Relaxed structures: Pm-3m CsCl(110) on C2/m Ga2O3(100)

3 cells of CsCl(110) on 4 of Ga2O3(100), with [1-10] along [001]; the film is strained by +0.3% and −1.0% in the plane and +0.2% along its normal. The learned potential PET-MAD placed the film on the substrate, for up to three pairs of terminations. DFT then relaxed up to 6 Å on each side of the interface, with the rest of the substrate held and the rest of the film rigid, and the same atoms of each slab alone.

The interface (21 Cl, 21 Cs, 64 Ga and 96 O atoms), relaxed in r2SCAN+rVV10:
202
Lattice="0 5.807 0 -12.1587 0 0 0 0 56" pbc="T T F"
O -10.641 1.219 7.015
O -7.601 1.219 7.015
O -4.562 1.219 7.015
O -1.522 1.219 7.015
O -10.639 4.522 7.033
O -7.599 4.522 7.033
O -4.56 4.522 7.033
O -1.52 4.522 7.033
Ga -9.121 5.777 7.292
Ga -6.081 5.777 7.292
Ga -3.042 5.777 7.292
Ga -0.002 5.777 7.292
Ga -10.639 2.866 7.893
Ga -7.6 2.866 7.893
Ga -4.56 2.866 7.893
Ga -1.52 2.866 7.893
O -9.12 2.854 8.954
O -6.08 2.854 8.954
O -3.04 2.854 8.954
O 0 2.854 8.954
O -9.119 5.8 9.182
O -6.079 5.8 9.182
O -3.04 5.8 9.182
O 0 5.8 9.182
Ga -10.639 5.769 10.197
Ga -7.599 5.769 10.197
Ga -4.559 5.769 10.197
Ga -1.52 5.769 10.197
Ga -9.121 2.958 10.903
Ga -6.081 2.958 10.903
Ga -3.042 2.958 10.903
Ga -0.002 2.958 10.903
O -10.641 4.153 11.038
O -7.601 4.153 11.038
O -4.561 4.153 11.038
O -1.522 4.153 11.038
O -10.64 1.573 11.107
O -7.6 1.573 11.107
O -4.561 1.573 11.107
O -1.521 1.573 11.107
O -9.119 2.749 12.927
O -6.079 2.749 12.927
O -3.04 2.749 12.927
O 0 2.749 12.927
O -9.119 0.141 13.014
O -6.079 0.141 13.014
O -3.04 0.141 13.014
O 0 0.141 13.014
Ga -10.639 1.353 13.095
Ga -7.599 1.353 13.095
Ga -4.559 1.353 13.095
Ga -1.52 1.353 13.095
Ga -9.119 4.341 13.902
Ga -6.079 4.341 13.902
Ga -3.04 4.341 13.902
Ga 0 4.341 13.902
O -10.639 4.299 14.941
O -7.599 4.299 14.941
O -4.559 4.299 14.941
O -1.52 4.299 14.941
O -10.639 1.485 15.025
O -7.599 1.485 15.025
O -4.559 1.485 15.025
O -1.52 1.485 15.025
Ga -9.119 1.442 16.064
Ga -6.079 1.442 16.064
Ga -3.04 1.442 16.064
Ga 0 1.442 16.064
Ga -10.639 4.431 16.871
Ga -7.599 4.431 16.871
Ga -4.559 4.431 16.871
Ga -1.52 4.431 16.871
O -9.119 3.035 17.039
O -6.079 3.035 17.039
O -3.04 3.035 17.039
O 0 3.035 17.039
O -9.119 5.643 16.951
O -6.079 5.643 16.951
O -3.04 5.643 16.951
O 0 5.643 16.951
O -10.639 4.206 18.868
O -7.599 4.206 18.868
O -4.559 4.206 18.868
O -1.52 4.206 18.868
O -10.639 1.599 18.956
O -7.599 1.599 18.956
O -4.559 1.599 18.956
O -1.52 1.599 18.956
Ga -9.119 2.811 19.036
Ga -6.079 2.811 19.036
Ga -3.04 2.811 19.036
Ga 0 2.811 19.036
Ga -10.639 5.799 19.844
Ga -7.599 5.799 19.844
Ga -4.559 5.799 19.844
Ga -1.52 5.799 19.844
O -9.119 5.756 20.882
O -6.079 5.756 20.882
O -3.04 5.756 20.882
O 0 5.756 20.882
O -9.119 2.943 20.966
O -6.079 2.943 20.966
O -3.04 2.943 20.966
O 0 2.943 20.966
Ga -10.639 2.9 22.005
Ga -7.599 2.9 22.005
Ga -4.559 2.9 22.005
Ga -1.52 2.9 22.005
Ga -9.119 0.081 22.813
Ga -6.079 0.081 22.813
Ga -3.04 0.081 22.813
Ga 0 0.081 22.813
O -10.639 1.293 22.893
O -7.599 1.293 22.893
O -4.559 1.293 22.893
O -1.52 1.293 22.893
O -10.639 4.492 22.981
O -7.599 4.492 22.981
O -4.559 4.492 22.981
O -1.52 4.492 22.981
O -6.08 3.072 24.844
O -12.157 5.675 24.829
O -9.133 5.665 24.809
O -6.079 5.655 24.786
O -3.025 5.665 24.808
O -9.135 3.062 24.888
O -3.022 3.063 24.886
O 0.001 3.05 24.922
Ga -10.649 4.269 24.982
Ga -7.608 4.263 24.958
Ga -4.55 4.262 24.957
Ga -1.508 4.269 24.981
Ga -6.08 1.46 25.688
Ga -12.157 1.452 25.841
Ga -9.155 1.456 25.768
Ga -3.002 1.456 25.764
O -7.59 1.434 26.727
O -4.567 1.434 26.721
O -10.63 1.431 26.863
O -1.528 1.431 26.859
O -10.642 4.38 26.927
O -7.598 4.379 26.882
O -4.561 4.379 26.88
O -1.516 4.38 26.925
Ga -9.108 4.363 27.93
Ga -6.079 4.364 27.91
Ga -3.05 4.363 27.927
Ga 0 4.363 27.968
Ga -7.578 1.454 28.615
Ga -4.579 1.454 28.607
Ga -10.618 1.453 28.837
Ga -1.544 1.453 28.832
O -6.077 2.742 28.834
O -9.054 0.161 28.89
O -6.077 0.169 28.855
O -3.105 0.161 28.885
O -0.003 0.158 28.941
O -9.055 2.749 28.87
O -3.104 2.749 28.865
O -0.003 2.752 28.923
Cl -10.318 1.468 31.4
Cl -1.883 1.468 31.404
Cs -8.096 4.372 31.488
Cs -4.133 4.371 31.472
Cs -0.031 4.368 31.589
Cl -6.123 1.471 31.759
Cs -8.15 1.467 34.438
Cs -4.084 1.469 34.433
Cs -0.036 1.469 34.421
Cl -10.161 4.372 34.414
Cl -2.072 4.372 34.41
Cl -6.115 4.373 34.471
Cl -10.17 1.469 37.318
Cl -6.117 1.469 37.318
Cl -2.064 1.469 37.318
Cs -8.143 4.373 37.318
Cs -4.091 4.373 37.318
Cs -0.038 4.373 37.318
Cs -8.143 1.469 40.218
Cs -4.091 1.469 40.218
Cs -0.038 1.469 40.218
Cl -10.17 4.373 40.218
Cl -6.117 4.373 40.218
Cl -2.064 4.373 40.218
Cl -10.17 1.469 43.119
Cl -6.117 1.469 43.119
Cl -2.064 1.469 43.119
Cs -8.143 4.373 43.119
Cs -4.091 4.373 43.119
Cs -0.038 4.373 43.119
Cs -8.136 1.475 46.035
Cs -4.083 1.475 46.035
Cs -0.03 1.475 46.035
Cl -10.173 4.373 46.057
Cl -6.12 4.373 46.057
Cl -2.067 4.373 46.057
Cl -10.17 1.465 48.907
Cl -6.117 1.465 48.907
Cl -2.064 1.465 48.907
Cs -8.14 4.372 48.928
Cs -4.087 4.372 48.928
Cs -0.034 4.372 48.928

The strained slab of Pm-3m CsCl(110) alone (21 Cl and 21 Cs atoms), relaxed in r2SCAN+rVV10:
42
Lattice="0 5.807 0 -12.1587 0 0 0 0 30.72" pbc="T T F"
Cs -8.148 4.384 6.647
Cs -4.1 4.386 6.646
Cl -10.185 1.472 6.668
Cl -6.13 1.471 6.665
Cl -2.079 1.47 6.665
Cs -0.051 4.37 6.653
Cs -8.156 1.474 9.541
Cs -4.101 1.476 9.533
Cs -0.053 1.482 9.534
Cl -10.184 4.369 9.527
Cl -6.132 4.383 9.527
Cl -2.078 4.378 9.516
Cl -10.179 1.475 12.464
Cl -6.126 1.475 12.464
Cl -2.073 1.475 12.464
Cs -8.152 4.378 12.464
Cs -4.099 4.378 12.464
Cs -0.046 4.378 12.464
Cs -8.152 1.475 15.364
Cs -4.099 1.475 15.364
Cs -0.046 1.475 15.364
Cl -10.179 4.378 15.364
Cl -6.126 4.378 15.364
Cl -2.073 4.378 15.364
Cl -10.179 1.475 18.265
Cl -6.126 1.475 18.265
Cl -2.073 1.475 18.265
Cs -8.152 4.378 18.265
Cs -4.099 4.378 18.265
Cs -0.046 4.378 18.265
Cs -8.144 1.481 21.181
Cs -4.092 1.481 21.181
Cs -0.039 1.481 21.181
Cl -10.182 4.379 21.203
Cl -6.129 4.379 21.203
Cl -2.076 4.379 21.203
Cl -10.178 1.471 24.053
Cl -6.126 1.471 24.053
Cl -2.073 1.471 24.053
Cs -8.149 4.378 24.074
Cs -4.096 4.378 24.074
Cs -0.043 4.378 24.074
